Relaxed structures: In0.3125Al0.25Ga0.4375P/In0.5Al0.1875Ga0.3125P on GaAs(001)

Each layer is strained to the substrate's lattice, and an alloy is one quasirandom cell.

A superlattice of the two layers (Al9Ga16In23P48), relaxed in r2SCAN:
96
Lattice="7.9917 0 0 0 7.9917 0 0 0 33.5466" pbc="T T T"
In 4.039 4.029 0.707
Al 7.954 4.026 0.658
Ga 4.036 7.941 0.701
Ga 7.957 7.943 0.669
P 1.992 7.956 1.929
P 1.878 4.012 1.98
P 6.123 4.096 2.118
P 6.006 7.884 2.063
In 1.951 1.984 3.446
In 6.033 1.988 3.491
In 1.962 5.991 3.5
Ga 6.041 5.992 3.505
P 3.98 2.099 4.923
P 4.096 5.893 4.852
P 0.009 1.987 5.046
P 7.901 6.002 4.976
Al 4.011 4.011 6.281
Al 7.979 4.007 6.297
In 4.005 7.974 6.278
Ga 7.979 7.976 6.292
P 1.997 4.01 7.599
P 5.996 3.994 7.617
P 6.099 0 7.672
P 1.889 7.982 7.658
Al 1.96 1.998 8.932
Ga 6.032 1.995 8.935
Ga 1.958 5.996 8.929
Ga 6.032 5.995 8.933
P 3.994 6.083 10.149
P 4.006 1.9 10.163
P 7.979 2.01 10.302
P 0.001 5.979 10.287
Ga 4.009 7.975 11.543
In 4.011 4.002 11.56
Al 7.977 4.006 11.61
Ga 7.981 7.978 11.597
P 2.022 0.009 12.848
P 1.909 3.98 12.924
P 5.97 7.902 12.913
P 6.081 4.088 12.99
In 2.008 1.981 14.427
In 5.991 1.985 14.373
In 2.004 6.006 14.381
Ga 5.992 6.004 14.353
P 7.883 6.026 15.745
P 4.106 5.92 15.791
P 7.972 1.975 15.889
P 4.026 2.089 15.934
Ga 4.043 4.047 17.247
In 7.953 4.045 17.293
In 4.04 7.957 17.299
In 7.943 7.95 17.35
P 2.12 4.037 18.608
P 5.874 4.102 18.742
P 2.008 7.98 18.766
P 5.976 7.897 18.902
In 5.954 2.05 20.224
In 2.047 2.058 20.178
In 2.044 5.957 20.232
Al 5.953 5.954 20.208
P 7.882 5.88 21.559
P 0.015 2.112 21.663
P 4.113 5.992 21.684
P 3.989 2.002 21.783
Ga 4.023 4.025 23.016
Ga 7.957 4.028 23.004
Ga 4.029 7.965 23.028
In 7.959 7.962 23.011
P 1.996 4.109 24.253
P 5.987 4.004 24.357
P 2.107 7.888 24.372
P 5.883 0.008 24.477
In 2.035 2.044 25.709
Ga 5.949 2.049 25.712
Al 2.037 5.954 25.703
Al 5.957 5.961 25.711
P 0.002 5.973 26.913
P 7.879 2.015 27.031
P 3.997 5.867 27.06
P 4.105 2.116 27.172
In 7.959 4.031 28.523
In 4.03 7.956 28.499
In 7.952 7.954 28.455
Ga 4.034 4.027 28.553
P 1.975 0.013 29.923
P 2.092 3.981 29.897
P 5.904 4.11 30.009
P 6.014 7.872 30.034
In 5.995 1.989 31.401
In 1.994 5.996 31.406
Al 5.993 5.999 31.431
In 1.993 1.992 31.455
P 7.894 5.976 32.844
P 4.09 6.087 32.804
P 4.021 1.889 32.934
P 7.961 1.997 32.974
